Relaxed structures: P21/m PbTi3O7(100) on I-42d CuGaSe2(110)

2 cells of PbTi3O7(100) on 2 of CuGaSe2(110), with [010] along [1-10]; the film is strained by +3.9% and +3.0% in the plane and −2.5% along its normal. The learned potential PET-MAD placed the film on the substrate, for up to three pairs of terminations. DFT then relaxed up to 6 Å on each side of the interface, with the rest of the substrate held and the rest of the film rigid, and the same atoms of each slab alone.

The strained slab of P21/m PbTi3O7(100) alone (84 O, 12 Pb and 36 Ti atoms), relaxed in r2SCAN+rVV10:
132
Lattice="4.6083 6.4309 0 -8.9742 6.4309 0 0 0 33.6" pbc="T T F"
Pb 0.199 2.498 7.254
O -8.478 6.241 7.738
O -6.452 9.092 7.721
Pb 2.813 5.798 8.099
O -1.753 1.626 8.418
O 0.147 4.414 8.396
O -6.335 4.56 8.933
O -4.066 7.761 8.919
O -3.371 4.893 8.99
O -1.104 8.112 8.971
Ti -5.696 8.887 9.244
Ti -7.87 5.702 9.281
Ti -4.78 5.888 9.261
Ti -2.543 9.089 9.252
O -4.231 10.322 9.486
O -6.495 7.08 9.666
Ti 0.221 4.691 10.124
O 4.08 6.577 10.148
Ti -2.059 1.643 10.218
O 1.925 3.595 10.15
O 1.111 6.524 10.16
O -1.207 3.336 10.472
O -3.632 2.658 10.612
O -1.342 5.863 10.63
Ti -0.409 7.557 10.677
Ti -2.749 4.44 10.774
O -4.576 5.742 11.048
O -2.362 8.96 11.025
O -5.23 8.612 11.512
O -2.928 11.818 11.498
Ti -6.117 6.852 11.809
Ti -3.827 10.038 11.819
Ti -0.167 0.142 12.056
Ti 2.132 3.403 12.068
O 0.629 4.424 12.145
O 2.933 7.63 12.127
O -7.715 7.93 12.054
O -5.392 11.141 12.116
O -2.696 4.401 12.643
O -0.323 7.599 12.552
O -5.661 6.524 13.462
O -3.357 9.739 13.462
Pb -0.947 3.212 13.749
Pb 1.357 6.427 13.749
Pb -2.555 6.571 13.692
Pb -0.251 9.786 13.692
O 2.163 3.264 13.979
O 4.467 6.479 13.979
O -0.821 5.415 14.764
O 1.483 8.631 14.764
O -4.11 5.428 15.316
O -1.806 8.644 15.316
O -7.094 5.102 15.389
Ti -5.706 6.374 15.389
O -4.79 8.318 15.389
Ti -3.402 9.589 15.389
Ti -6.452 9.455 15.679
Ti -4.148 12.671 15.679
O -7.248 7.623 15.971
O -4.944 10.839 15.971
O -1.226 0.897 16.43
O 1.078 4.113 16.43
Ti -2.909 2.16 16.607
Ti -0.605 5.375 16.607
O -2.078 3.894 16.723
O 0.226 7.11 16.723
O -4.509 3.243 17.07
O -2.204 6.458 17.07
Ti -3.674 4.971 17.188
Ti -1.37 8.186 17.188
O -5.363 6.24 17.367
O -3.059 9.456 17.367
O -6.01 9.162 17.826
O -3.705 12.377 17.826
Ti -6.806 7.318 18.117
Ti -4.502 10.534 18.117
Ti -0.879 0.763 18.408
O 0.505 2.036 18.409
Ti 1.425 3.978 18.408
O 2.809 5.252 18.409
O -0.173 4.926 18.481
O 2.131 8.141 18.481
O -3.463 4.932 19.032
O -1.159 8.148 19.032
O -6.445 7.085 19.817
O -4.141 10.301 19.817
Pb -3.339 7.132 20.047
Pb -1.035 10.348 20.047
Pb -1.731 3.774 20.105
Pb 0.573 6.989 20.105
O 1.379 3.826 20.335
O 3.684 7.041 20.335
O -1.635 5.959 21.204
O 0.669 9.174 21.204
O -7.857 5.63 21.704
O -4.91 5.931 21.661
Ti -6.433 6.949 21.731
O -5.553 8.846 21.704
O -2.605 9.146 21.661
Ti -4.129 10.165 21.731
Ti 1.836 3.506 21.987
Ti 4.14 6.721 21.987
O 0.955 1.741 22.29
O 3.259 4.957 22.29
O 0.343 4.616 22.755
O 2.647 7.832 22.755
Ti -3.861 2.773 23.077
Ti -1.556 5.989 23.077
O -2.962 4.493 23.177
O -0.658 7.708 23.177
O -3.093 7.041 23.507
O -0.789 10.256 23.507
Ti -4.529 5.604 23.634
O -6.155 6.838 23.634
Ti -2.224 8.819 23.634
O -3.851 10.053 23.634
O -0.062 0.044 24.205
O 2.243 3.259 24.205
Ti 0.54 4.472 24.536
Ti 2.844 7.687 24.536
Ti -7.6 7.874 24.521
Ti -5.296 11.09 24.521
O -0.888 5.456 24.813
O 1.416 8.672 24.813
O -0.22 2.578 24.869
O 2.084 5.793 24.869
O -4.637 5.696 25.439
O -2.332 8.912 25.439
O -6.919 7.519 26.092
O -4.615 10.735 26.092
Pb -4.628 7.716 26.328
Pb -2.324 10.931 26.328
